Relaxed structures: F-43m NbRuSb(100) on Fm-3m BaS(100)

2 cells of NbRuSb(100) on 2 of BaS(100), with [001] along [001]; the film is strained by +3.9% and +3.9% in the plane and −2.9% along its normal. The learned potential PET-MAD placed the film on the substrate, for up to three pairs of terminations. DFT then relaxed up to 6 Å on each side of the interface, with the rest of the substrate held and the rest of the film rigid, and the same atoms of each slab alone.

The interface (12 Ba, 16 Nb, 16 Ru, 12 S and 16 Sb atoms), relaxed in r2SCAN+rVV10:
72
Lattice="4.517 4.517 0 -4.517 4.517 0 0 0 56" pbc="T T F"
S 0.002 0.002 7.5
Ba -2.255 2.259 7.494
S 0.002 4.519 7.5
Ba -2.255 6.776 7.494
Ba 0.004 0.004 10.634
S -2.257 2.264 10.626
S 2.26 2.264 10.626
Ba 0.004 4.521 10.634
S 0 0 13.842
Ba -2.259 2.259 13.842
Ba 2.259 2.259 13.842
S 0 4.517 13.842
Ba 0 0 17.036
S -2.259 2.259 17.036
S 2.259 2.259 17.036
Ba 0 4.517 17.036
Ba -2.267 2.28 20.234
S 0.008 4.506 20.186
S 4.494 4.506 20.186
Ba -2.267 6.732 20.232
Ba 0.204 4.489 23.316
Ba 4.276 4.489 23.314
S -2.277 2.416 23.712
S -2.277 6.559 23.717
Ru -2.28 4.483 25.317
Nb -2.28 2.29 26.443
Nb -2.28 6.677 26.444
Sb 0.101 4.484 26.561
Sb 4.372 4.483 26.56
Ru -0.025 2.225 28.001
Ru -0.026 6.742 28.001
Nb -0.019 4.482 29.486
Sb -2.284 6.742 29.471
Sb 2.233 6.737 29.47
Nb -0.031 8.999 29.486
Ru -2.284 4.481 30.963
Ru 2.233 4.481 30.963
Sb -0.026 4.479 32.458
Nb -2.284 6.742 32.459
Nb 2.233 6.742 32.459
Sb -0.026 8.996 32.458
Ru -0.026 2.223 33.951
Ru -0.026 6.74 33.951
Nb -0.025 4.484 35.446
Sb -2.285 6.738 35.445
Sb 2.232 6.738 35.445
Nb -0.025 9.001 35.446
Ru -2.284 4.481 36.938
Ru 2.233 4.481 36.938
Sb -0.026 4.479 38.432
Nb -2.284 6.742 38.433
Nb 2.233 6.742 38.433
Sb -0.026 8.996 38.432
Ru -0.026 2.223 39.926
Ru -0.026 6.74 39.926
Nb -0.025 4.484 41.421
Sb -2.285 6.738 41.42
Sb 2.232 6.738 41.42
Nb -0.025 9.001 41.421
Ru -2.284 4.481 42.913
Ru 2.233 4.481 42.913
Sb -0.016 4.481 44.371
Sb 4.481 4.481 44.373
Nb -2.284 6.725 44.422
Nb 2.232 6.763 44.421
Ru -0.028 2.225 45.877
Ru -0.028 6.739 45.878
Nb 0.164 4.486 47.254
Nb 4.29 4.485 47.258
Sb -2.286 2.444 47.529
Sb -2.287 6.511 47.532
Ru 2.234 4.477 48.503

The strained slab of F-43m NbRuSb(100) alone (16 Nb, 16 Ru and 16 Sb atoms), relaxed in r2SCAN+rVV10:
48
Lattice="4.517 4.517 0 -4.517 4.517 0 0 0 38.4" pbc="T T F"
Ru -2.291 4.47 7.703
Sb 0.203 4.468 8.644
Sb 4.248 4.468 8.644
Nb -2.291 2.396 8.891
Nb -2.291 6.538 8.891
Ru -0.034 2.209 10.277
Ru -0.033 6.726 10.277
Nb -0.027 4.468 11.707
Nb -0.04 8.985 11.707
Sb -2.292 6.733 11.776
Sb 2.225 6.719 11.777
Ru -2.292 4.467 13.224
Ru 2.225 4.467 13.224
Sb -0.034 4.465 14.718
Nb -2.292 6.728 14.719
Nb 2.225 6.728 14.719
Sb -0.034 8.982 14.718
Ru -0.034 2.209 16.212
Ru -0.034 6.726 16.212
Nb -0.034 4.47 17.707
Sb -2.293 6.724 17.706
Sb 2.224 6.724 17.706
Nb -0.034 8.987 17.707
Ru -2.292 4.467 19.199
Ru 2.225 4.467 19.199
Sb -0.034 4.465 20.693
Nb -2.292 6.728 20.694
Nb 2.225 6.728 20.694
Sb -0.034 8.982 20.693
Ru -0.034 2.209 22.186
Ru -0.034 6.726 22.186
Nb -0.034 4.47 23.682
Sb -2.293 6.724 23.68
Sb 2.224 6.724 23.68
Nb -0.034 8.987 23.682
Ru -2.292 4.467 25.174
Ru 2.225 4.467 25.174
Sb -0.024 4.467 26.632
Sb -0.044 8.984 26.634
Nb -2.293 6.711 26.683
Nb 2.223 6.748 26.682
Ru -0.036 2.211 28.138
Ru -0.036 6.726 28.139
Nb 0.156 4.472 29.515
Nb 4.281 4.471 29.518
Sb -2.294 2.43 29.79
Sb -2.295 6.497 29.793
Ru 2.225 4.463 30.763
